Relaxed structures: Fm-3m Au(111) on Im-3m V(110)

5 cells of Au(111) on 6 of V(110), with [1-21] along [1-1-1]; the film is strained by +2.5% and +0.4% in the plane and −2.0% along its normal. The learned potential PET-MAD placed the film on the substrate, for up to three pairs of terminations. DFT then relaxed up to 6 Å on each side of the interface, with the rest of the substrate held and the rest of the film rigid, and the same atoms of each slab alone.

The interface (Au25V36), relaxed in r2SCAN+rVV10:
61
Lattice="5.1596 0 0 -2.5798 7.2968 0 0 0 35.84" pbc="T T F"
V 0.862 1.204 6.897
V 3.442 1.204 6.897
V 0.002 3.636 6.897
V 2.582 3.636 6.897
V -0.857 6.069 6.897
V 1.722 6.069 6.897
V 1.72 2.423 8.862
V 4.3 2.423 8.862
V 0.861 4.855 8.862
V 3.44 4.855 8.862
V 0.001 7.288 8.862
V 2.58 7.288 8.862
V 0.859 1.214 10.997
V 3.439 1.214 10.997
V -0.001 3.647 10.997
V 2.579 3.647 10.997
V -0.861 6.079 10.997
V 1.719 6.079 10.997
V 2.587 0.007 13.095
V -0.855 2.433 13.086
V 1.717 2.434 13.088
V 0.849 4.875 13.095
V 3.432 4.86 13.098
V -2.571 7.289 13.089
V 0.883 1.216 15.16
V 3.455 1.208 15.153
V -0.015 3.653 15.166
V 2.567 3.659 15.159
V -0.862 6.083 15.171
V 1.717 6.083 15.156
V 2.625 0.052 17.234
V 4.324 2.307 17.168
V 1.749 2.562 17.18
V 3.374 4.823 17.236
V 0.762 4.937 17.242
V -2.497 7.225 17.235
Au -0.88 6.081 19.408
Au 4.026 0.396 19.523
Au 1.444 1.521 19.485
Au -0.667 3.34 19.497
Au 1.935 4.449 19.543
Au 0.843 6.046 21.802
Au 0.793 0.172 21.879
Au 3.388 1.714 21.872
Au 0.869 3.105 21.89
Au 3.476 4.609 21.9
Au 2.561 0.204 24.188
Au -0.019 1.663 24.188
Au 2.561 3.123 24.188
Au -0.019 4.582 24.188
Au 2.561 6.042 24.188
Au 4.274 0.2 26.506
Au 1.695 1.659 26.506
Au -0.885 3.119 26.506
Au 1.695 4.578 26.506
Au -0.885 6.037 26.506
Au 0.83 0.201 28.878
Au 3.41 1.66 28.878
Au 0.83 3.119 28.878
Au 3.41 4.579 28.878
Au 0.83 6.038 28.878

The strained slab of Fm-3m Au(111) alone (Au25), relaxed in r2SCAN+rVV10:
25
Lattice="5.1596 0 0 -2.5798 7.2968 0 0 0 22.4" pbc="T T F"
Au 4.316 0.214 6.552
Au 1.734 1.673 6.553
Au -0.847 3.133 6.552
Au 1.737 4.592 6.552
Au -0.842 6.051 6.552
Au 0.857 0.217 8.896
Au 3.437 1.676 8.896
Au 0.856 3.136 8.895
Au 3.437 4.595 8.896
Au 0.857 6.054 8.896
Au 2.546 0.219 11.2
Au -0.034 1.678 11.2
Au 2.546 3.138 11.2
Au -0.034 4.597 11.2
Au 2.546 6.056 11.2
Au 4.259 0.215 13.519
Au 1.68 1.674 13.519
Au -0.9 3.133 13.519
Au 1.68 4.593 13.519
Au -0.9 6.052 13.519
Au 0.815 0.215 15.891
Au 3.395 1.675 15.891
Au 0.815 3.134 15.891
Au 3.395 4.593 15.891
Au 0.815 6.053 15.891
